Relaxed surfaces of O21Mg11V10 (P-3m1)

Miller indices refer to the conventional cell with roughly a = 3.0 Å, c = 52.5 Å. A slab's termination, or an adsorbate's site, needn't be the most stable one. Unless it was free, the lattice is the bulk crystal's, which may come from another functional.

A (0001) slab (22 Mg, 42 O and 20 V atoms, net moment 1.5 μB), relaxed in r2SCAN with the first 70 atoms held:
84
Lattice="3.0204 0 0 0 5.0714 0 0 0 66.9461" pbc="T T F"
Mg 1.51 1.16 12.276
Mg 0 3.696 12.276
O 0 0.313 13.462
O 1.51 2.848 13.462
V 0 2.029 14.774
V 1.51 4.564 14.774
O 1.51 1.209 16.086
O 0 3.745 16.086
Mg 0 0.361 17.272
Mg 1.51 2.897 17.272
O 0 2.049 18.458
O 1.51 4.585 18.458
V 1.51 1.229 19.77
V 0 3.765 19.77
O 0 0.409 21.082
O 1.51 2.945 21.082
Mg 0 2.097 22.268
Mg 1.51 4.633 22.268
O 1.51 1.249 23.454
O 0 3.785 23.454
V 0 0.429 24.766
V 1.51 2.965 24.766
O 0 2.145 26.077
O 1.51 4.681 26.077
Mg 1.51 1.297 27.263
Mg 0 3.833 27.263
O 0 0.446 28.477
O 1.51 2.982 28.477
Mg 0 2.131 29.692
Mg 1.51 4.666 29.692
O 1.51 1.282 30.877
O 0 3.818 30.877
V 0 0.463 32.188
V 1.51 2.998 32.188
O 0 2.178 33.5
O 1.51 4.714 33.5
Mg 1.51 1.33 34.686
Mg 0 3.866 34.686
O 0 0.482 35.873
O 1.51 3.018 35.873
V 0 2.198 37.184
V 1.51 4.734 37.184
O 1.51 1.379 38.496
O 0 3.914 38.496
Mg 0 0.531 39.682
Mg 1.51 3.066 39.682
O 0 2.218 40.868
O 1.51 4.754 40.868
V 1.51 1.399 42.18
V 0 3.934 42.18
O 0 0.579 43.492
O 1.51 3.115 43.492
Mg 0 2.267 44.678
Mg 1.51 4.803 44.678
O 1.51 1.419 45.864
O 0 3.955 45.864
V 0 0.6 47.176
V 1.51 3.135 47.176
O 0 2.316 48.488
O 1.51 4.851 48.488
Mg 1.51 1.468 49.674
Mg 0 4.004 49.674
O 0 0.62 50.86
O 1.51 3.156 50.86
V 0 2.336 52.172
V 1.51 4.872 52.172
O 1.51 1.517 53.484
O 0 4.052 53.484
Mg 0 0.669 54.67
Mg 1.51 3.204 54.67
Mg 1.51 4.545 7.457
O 0 3.732 8.537
O 1.51 1.032 8.673
V 1.51 2.798 9.726
V 0 0.315 9.801
O 0 2.015 11.093
O 1.51 4.539 11.106
O 1.51 4.898 55.84
O 0 2.35 55.853
V 0 4.05 57.145
V 1.51 1.567 57.22
O 1.51 3.333 58.273
O 0 0.633 58.409
Mg 1.51 4.891 59.489

A (0001) slab (22 Mg, 42 O and 20 V atoms), relaxed in r2SCAN:
84
Lattice="3.0204 0 0 0 5.0714 0 0 0 66.9461" pbc="T T F"
O 1.51 2.701 7.473
Mg 0 1.881 8.234
Mg 1.51 4.112 8.674
O 1.51 0.796 9.569
O 0 3.403 9.821
V 0 0.09 10.975
V 1.51 2.469 10.991
O 0 1.73 12.328
O 1.51 4.266 12.278
Mg 1.51 0.877 13.496
Mg 0 3.426 13.471
O 0 0.032 14.678
O 1.51 2.574 14.675
V 0 1.755 15.983
V 1.51 4.283 15.986
O 1.51 0.932 17.297
O 0 3.467 17.299
Mg 0 0.084 18.481
Mg 1.51 2.619 18.483
O 0 1.771 19.671
O 1.51 4.307 19.671
V 1.51 0.952 20.981
V 0 3.488 20.981
O 0 0.132 22.294
O 1.51 2.668 22.294
Mg 0 1.821 23.479
Mg 1.51 4.356 23.479
O 1.51 0.973 24.667
O 0 3.508 24.667
V 0 0.153 25.978
V 1.51 2.689 25.978
O 0 1.869 27.29
O 1.51 4.405 27.29
Mg 1.51 1.022 28.476
Mg 0 3.557 28.476
O 0 0.174 29.663
O 1.51 2.709 29.663
V 0 1.89 30.975
V 1.51 4.426 30.975
O 1.51 1.07 32.287
O 0 3.606 32.287
Mg 0 0.223 33.473
Mg 1.51 2.758 33.473
O 0 1.911 34.66
O 1.51 4.446 34.66
V 1.51 1.091 35.972
V 0 3.627 35.972
O 0 0.272 37.283
O 1.51 2.807 37.283
Mg 0 1.96 38.47
Mg 1.51 4.495 38.47
O 1.51 1.112 39.656
O 0 3.648 39.656
V 0 0.292 40.968
V 1.51 2.828 40.968
O 0 2.009 42.279
O 1.51 4.544 42.279
Mg 1.51 1.161 43.467
Mg 0 3.697 43.467
O 0 0.313 44.652
O 1.51 2.849 44.652
V 0 2.029 45.965
V 1.51 4.565 45.965
O 1.51 1.21 47.275
O 0 3.746 47.275
Mg 0 0.362 48.465
Mg 1.51 2.898 48.463
O 0 2.051 49.647
O 1.51 4.586 49.649
V 1.51 1.235 50.96
V 0 3.762 50.963
O 0 0.415 52.268
O 1.51 2.944 52.271
Mg 1.51 4.641 53.45
Mg 0 2.091 53.474
O 0 3.788 54.618
O 1.51 1.252 54.667
V 0 0.357 55.971
V 1.51 3.05 55.954
O 0 2.116 57.125
O 1.51 4.722 57.377
Mg 1.51 1.406 58.272
Mg 0 3.638 58.712
O 1.51 2.817 59.472

A (0001) slab (22 Mg, 42 O and 20 V atoms), relaxed in r2SCAN with the first 68 atoms held:
84
Lattice="3.0204 0 0 0 5.0714 0 0 0 65.7599" pbc="T T F"
Mg 1.51 1.297 12.275
Mg 0 3.833 12.275
O 0 0.446 13.489
O 1.51 2.982 13.489
Mg 0 2.131 14.704
Mg 1.51 4.666 14.704
O 1.51 1.282 15.889
O 0 3.818 15.889
V 0 0.463 17.201
V 1.51 2.998 17.201
O 0 2.178 18.512
O 1.51 4.714 18.512
Mg 1.51 1.33 19.699
Mg 0 3.866 19.699
O 0 0.482 20.885
O 1.51 3.018 20.885
V 0 2.198 22.197
V 1.51 4.734 22.197
O 1.51 1.379 23.508
O 0 3.914 23.508
Mg 0 0.531 24.694
Mg 1.51 3.066 24.694
O 0 2.218 25.881
O 1.51 4.754 25.881
V 1.51 1.399 27.192
V 0 3.934 27.192
O 0 0.579 28.504
O 1.51 3.115 28.504
Mg 0 2.267 29.69
Mg 1.51 4.803 29.69
O 1.51 1.419 30.877
O 0 3.955 30.877
V 0 0.6 32.188
V 1.51 3.135 32.188
O 0 2.316 33.5
O 1.51 4.851 33.5
Mg 1.51 1.468 34.686
Mg 0 4.004 34.686
O 0 0.62 35.873
O 1.51 3.156 35.873
V 0 2.336 37.184
V 1.51 4.872 37.184
O 1.51 1.517 38.496
O 0 4.052 38.496
Mg 0 0.669 39.682
Mg 1.51 3.204 39.682
O 0 2.357 40.869
O 1.51 4.892 40.869
V 1.51 1.537 42.18
V 0 4.073 42.18
O 0 0.718 43.492
O 1.51 3.253 43.492
Mg 0 2.405 44.678
Mg 1.51 4.941 44.678
O 1.51 1.558 45.865
O 0 4.093 45.865
V 0 0.738 47.176
V 1.51 3.274 47.176
O 0 2.454 48.488
O 1.51 4.99 48.488
Mg 1.51 1.606 49.674
Mg 0 4.142 49.674
O 0 0.758 50.861
O 1.51 3.294 50.861
V 0 2.474 52.172
V 1.51 5.01 52.172
O 1.51 1.655 53.484
O 0 4.19 53.484
Mg 0 2.104 7.217
Mg 1.51 4.64 7.217
O 1.51 1.245 8.496
O 0 3.781 8.496
V 0 0.431 9.775
V 1.51 2.967 9.775
O 0 2.145 11.092
O 1.51 4.68 11.092
Mg 0 0.805 54.679
Mg 1.51 3.341 54.679
O 0 2.493 55.856
O 1.51 5.029 55.856
V 1.51 1.644 57.253
V 0 4.179 57.253
O 0 0.858 58.063
O 1.51 3.394 58.063
